Relaxed structures from a DFT study of these cases, among others:
- the reaction ZrI2* + F* + HI(g) → ZrI3* + HF(g) at a top Zr atom (originally bonded to 6 F) on β-ZrF4(100)
- the reaction ZrI3* + F* → Zr vacancy + ZrFI3(g) at a top Zr atom (originally bonded to 6 F) on β-ZrF4(100)
- the reaction Zr* + 4 F* → Zr vacancy + ZrF4(g) at a top Zr atom (originally bonded to 6 F) on β-ZrF4(100)
- the reaction Zr* + 4 F* + 3 HI(g) → Zr vacancy + ZrFI3(g) + 3 HF(g) at a top Zr atom (originally bonded to 6 F) on β-ZrF4(100)
- the etch reaction ZrF4(s) + 3 HI(g) → ZrFI3(g) + 3 HF(g) of bulk ZrF4 (C2/c)
- the reaction ZrI2* + F* + SiI4(g) → ZrI3* + SiFI3(g) at a top Zr atom (originally bonded to 6 F) on β-ZrF4(100)
- the reaction Zr* + 4 F* + 3 SiI4(g) → Zr vacancy + ZrFI3(g) + 3 SiFI3(g) at a top Zr atom (originally bonded to 6 F) on β-ZrF4(100)
- a top Zr atom (originally bonded to 6 F) carrying 2 I (the surface has 2 F fewer) on β-ZrF4(100)

They can include metastable forms and reference structures, such as a clean host or a free molecule. Learned potentials proposed many of the starting structures, and made any amorphous part.

A slab (125 F, 3 I and 32 Zr atoms), relaxed in r2SCAN+rVV10 with the first 54 atoms held:
160
Lattice="12.5928 0 0 3.1541 12.1914 0 0 0 32.5" pbc="T T F"
F 8.293 0.229 6.013
F 3.203 1.425 6
F 3.574 6.325 6.014
F 11.076 7.521 6
F 10.513 4.226 6.604
F 6.764 6.041 6.618
F 5.794 10.322 6.604
F 14.638 12.137 6.618
F 1.495 4.386 6.896
F 9.369 10.482 6.896
F 5.878 0.895 7.079
F 13.751 6.991 7.079
F 4.005 3.724 7.285
F 11.879 9.819 7.285
Zr 4.113 1.719 7.613
Zr 2.83 5.574 7.57
Zr 11.987 7.815 7.613
Zr 10.704 11.67 7.57
F 10.845 2.102 8.087
F 6.126 8.197 8.088
F 8.74 5.354 8.188
F 4.021 11.45 8.188
F 11.486 5.972 8.32
F 6.767 12.068 8.32
F 4.787 5.819 8.4
F 12.66 11.915 8.4
Zr 11.532 0.152 8.48
Zr 10.416 4.125 8.471
Zr 6.812 6.248 8.48
Zr 5.697 10.221 8.471
F 7.436 0.999 9.049
F 2.662 2.151 9
F 2.717 7.094 9.049
F 10.536 8.247 9.001
F 0.376 1.393 9.327
F 5.309 2.244 9.284
F 8.855 3.015 9.265
F 12.305 3.808 9.312
F 6.688 4.335 9.289
F 8.249 7.488 9.327
F 13.182 8.34 9.285
F 4.135 9.111 9.265
F 7.586 9.904 9.312
F 14.561 10.431 9.289
F 2.225 4.56 9.396
F 10.1 10.656 9.396
F 10.72 0.757 10.428
Zr 7.088 2.545 10.386
Zr 1.327 2.974 10.4
F 10.132 5.055 10.414
F 6.001 6.853 10.428
Zr 2.369 8.641 10.386
Zr 9.201 9.069 10.4
F 5.413 11.15 10.414
F 9.694 7.283 11.447
F 6.208 0.968 11.451
F 1.833 1.199 11.453
F 8.641 1.642 11.507
F 3.101 3.35 11.487
F 5.613 3.488 11.538
F 8.032 4.039 11.467
F 13.426 4.658 11.538
F 14.097 7.065 11.457
F 3.926 7.734 11.493
F 10.971 9.401 11.496
F 3.32 10.136 11.471
F 8.645 10.753 11.5
F 12.275 2.469 11.556
F 7.549 8.56 11.552
F 13.515 9.588 11.577
F 12.21 0.09 12.325
Zr 9.39 5.378 12.336
F 7.507 6.187 12.347
Zr 4.656 11.489 12.349
Zr 10.607 1.464 12.362
F 10.296 3.486 12.403
Zr 5.881 7.565 12.372
F 5.571 9.595 12.408
F 11.413 5.7 12.745
F 5.113 5.692 12.79
F 6.66 11.789 12.761
F 12.972 11.794 12.771
F 10.558 11.241 13.037
F 2.717 5.22 13.145
Zr 8.672 12.051 13.142
F 4.624 1.785 13.183
Zr 4.297 3.814 13.163
Zr 13.424 6.013 13.178
F 12.51 7.896 13.163
Zr 12.185 9.921 13.18
F 9.429 6.711 13.948
F 1.474 0.66 13.968
F 6.927 1.168 13.995
F 9.309 1.799 14.027
F 11.808 1.829 14.045
F 2.64 2.856 13.994
F 6.246 3.608 14.008
F 13.085 4.075 13.973
F 8.619 4.312 14.037
F 4.576 7.944 14.009
F 7.108 7.934 14.042
F 8.416 10.082 13.972
F 2.178 7.403 14.055
F 10.595 8.898 14.089
F 3.89 10.458 14.062
F 14.07 9.792 14.183
F 4.816 0.104 15.062
Zr 0.953 2.35 15.113
Zr 7.771 2.688 15.097
F 4.206 4.584 15.108
F 12.732 6.3 15.146
Zr 8.882 8.34 15.103
F 11.936 10.79 15.061
Zr 3.139 8.89 15.228
F 2.592 1.501 16.15
F 5.969 2.151 16.117
F 8.042 6.692 16.109
F 12.028 3.23 16.169
F 9.452 3.257 16.241
F 1.868 3.956 16.176
F 3.534 7.054 16.21
F 4.899 9.298 16.223
F 9.702 9.93 16.234
F 8.211 0.977 16.312
F 10.476 7.431 16.27
F 13.999 8.403 16.336
F 7.435 9.092 16.344
F 0.212 0.799 16.353
F 7.235 4.173 16.471
F 2.818 10.455 16.754
Zr 4.416 1.082 17.002
Zr 3.348 5.131 17.044
Zr 11.122 11.2 17.026
Zr 12.425 7.275 17.075
F 6.581 11.434 17.077
F 5.386 5.748 17.221
F 13.183 11.42 17.221
F 4.079 3.188 17.324
F 11.869 9.252 17.252
F 9.268 12.122 17.336
F 14.14 6.101 17.421
F 11.661 5.376 17.493
F 10.628 1.54 17.576
Zr 10.721 3.592 17.843
Zr 7.308 5.696 17.843
F 9.266 5.198 17.991
Zr 6.222 9.504 17.979
Zr 14.972 12.1 18.006
F 7.309 7.584 18.451
F 4.905 8.258 18.615
F 4.283 1.093 18.872
F 3.47 5.182 18.914
F 11.037 11.125 18.894
F 12.386 7.386 18.952
I 13.126 2.677 19.188
F 7.609 10.003 19.171
F 6.928 4.759 19.426
F 9.822 3.208 19.456
I 4.634 11.279 19.635
I 13.705 11.933 20.43

A molecule (1 F, 3 I and 1 Zr atoms), relaxed in r2SCAN+rVV10:
5
pbc="F F F"
Zr -0.022 -0.129 0.064
F -0.308 -1.788 0.889
I -0.032 1.793 1.954
I -2 0.308 -1.715
I 2.362 -0.184 -1.192
